Relaxed crystal structures

CaFe4As2 (Cmmm), relaxed in r2SCAN:
{"group": "Cmmm", "cell": {"a": 4.122, "b": 13.978, "c": 4.058}, "sites": [["Ca", "2a", 0, 0, 0], ["Fe", "4i", 0, 0.2954, 0], ["Fe", "4j", 0, 0.2015, 0.5], ["As", "4j", 0, 0.3926, 0.5]]}

MnFe2As (Cmcm), relaxed in r2SCAN:
{"group": "Cmcm", "cell": {"a": 3.614, "b": 17.03, "c": 3.659}, "sites": [["Fe", "4c", 0, 0.0559, 0.25], ["Fe", "4c", 0, 0.4439, 0.25], ["Mn", "4c", 0, 0.8113, 0.25], ["As", "4c", 0, 0.6622, 0.25]]}

MgFe2As (Cmcm), relaxed in r2SCAN:
{"group": "Cmcm", "cell": {"a": 4.192, "b": 14.317, "c": 4.148}, "sites": [["Fe", "4c", 0, 0.0435, 0.25], ["Fe", "4c", 0, 0.4553, 0.25], ["Mg", "4c", 0, 0.8299, 0.25], ["As", "4c", 0, 0.6426, 0.25]]}

MnFeNiAs (Cmcm), relaxed in r2SCAN:
{"group": "Cmcm", "cell": {"a": 3.823, "b": 15.709, "c": 3.623}, "sites": [["Fe", "4c", 0, 0.0502, 0.25], ["Ni", "4c", 0, 0.445, 0.25], ["Mn", "4c", 0, 0.8169, 0.25], ["As", "4c", 0, 0.6564, 0.25]]}

MnFeCoAs (Cmcm), relaxed in r2SCAN:
{"group": "Cmcm", "cell": {"a": 3.819, "b": 14.743, "c": 3.856}, "sites": [["Fe", "4c", 0, 0.0475, 0.25], ["Co", "4c", 0, 0.4454, 0.25], ["Mn", "4c", 0, 0.8266, 0.25], ["As", "4c", 0, 0.6538, 0.25]]}

Mn2Fe3NiAs2 (Amm2), relaxed in r2SCAN:
{"group": "Amm2", "cell": {"a": 3.611, "b": 3.735, "c": 16.265}, "sites": [["Fe", "2a", 0, 0, 0.0516], ["Fe", "2b", 0.5, 0, 0.944], ["Ni", "2a", 0, 0, 0.4418], ["Fe", "2b", 0.5, 0, 0.553], ["Mn", "2a", 0, 0, 0.8164], ["Mn", "2b", 0.5, 0, 0.1893], ["As", "2a", 0, 0, 0.6613], ["As", "2b", 0.5, 0, 0.3435]]}

Mn2FeAs (Cmcm), relaxed in r2SCAN:
{"group": "Cmcm", "cell": {"a": 3.718, "b": 16.726, "c": 3.638}, "sites": [["Mn", "4c", 0, 0.0549, 0.25], ["Fe", "4c", 0, 0.4419, 0.25], ["Mn", "4c", 0, 0.812, 0.25], ["As", "4c", 0, 0.6616, 0.25]]}

MnFe2As (Cmcm), relaxed in r2SCAN:
{"group": "Cmcm", "cell": {"a": 3.967, "b": 14.352, "c": 3.973}, "sites": [["Fe", "4c", 0, 0.0476, 0.25], ["Fe", "4c", 0, 0.4514, 0.25], ["Mn", "4c", 0, 0.8281, 0.25], ["As", "4c", 0, 0.6505, 0.25]]}

CrFe2As (Cmcm), relaxed in r2SCAN:
{"group": "Cmcm", "cell": {"a": 3.517, "b": 17.108, "c": 3.674}, "sites": [["Fe", "4c", 0, 0.0563, 0.25], ["Fe", "4c", 0, 0.4428, 0.25], ["Cr", "4c", 0, 0.8138, 0.25], ["As", "4c", 0, 0.6648, 0.25]]}

MnFeNiAs (Cmcm), relaxed in r2SCAN:
{"group": "Cmcm", "cell": {"a": 3.702, "b": 15.51, "c": 3.748}, "sites": [["Ni", "4c", 0, 0.055, 0.25], ["Fe", "4c", 0, 0.4506, 0.25], ["Mn", "4c", 0, 0.8141, 0.25], ["As", "4c", 0, 0.6538, 0.25]]}

CrMnFe4As2 (Amm2), relaxed in r2SCAN:
{"group": "Amm2", "cell": {"a": 3.689, "b": 3.557, "c": 17.02}, "sites": [["Fe", "2a", 0, 0, 0.0562], ["Fe", "2b", 0.5, 0, 0.9434], ["Fe", "2a", 0, 0, 0.4428], ["Fe", "2b", 0.5, 0, 0.556], ["Cr", "2a", 0, 0, 0.8132], ["Mn", "2b", 0.5, 0, 0.1882], ["As", "2a", 0, 0, 0.6626], ["As", "2b", 0.5, 0, 0.3355]]}

CrMnFe4As2 (P4/nmm), relaxed in r2SCAN:
{"group": "P4/nmm", "origin": 1, "cell": {"a": 3.612, "c": 16.989}, "sites": [["Fe", "2a", 0, 0, 0], ["Fe", "4f", 0, 0, 0.3843], ["Fe", "2c", 0, 0.5, 0.5008], ["Mn", "2c", 0, 0.5, 0.1299], ["Cr", "2c", 0, 0.5, 0.746], ["As", "2c", 0, 0.5, 0.8973], ["As", "2c", 0, 0.5, 0.2767]]}

CrMnFe4As2 (P21/m), relaxed in r2SCAN:
{"group": "P2_1/m", "cell": {"a": 7.124, "b": 3.682, "c": 8.707, "beta": 101.92}, "sites": [["Fe", "2e", 0.0291, 0.25, 0.1133], ["Fe", "2e", 0.5283, 0.25, 0.1125], ["Fe", "2e", 0.2215, 0.25, 0.8869], ["Fe", "2e", 0.7209, 0.25, 0.8868], ["Cr", "2e", 0.4061, 0.25, 0.6274], ["Mn", "2e", 0.9035, 0.25, 0.6226], ["As", "2e", 0.3344, 0.25, 0.3277], ["As", "2e", 0.8317, 0.25, 0.3274]]}
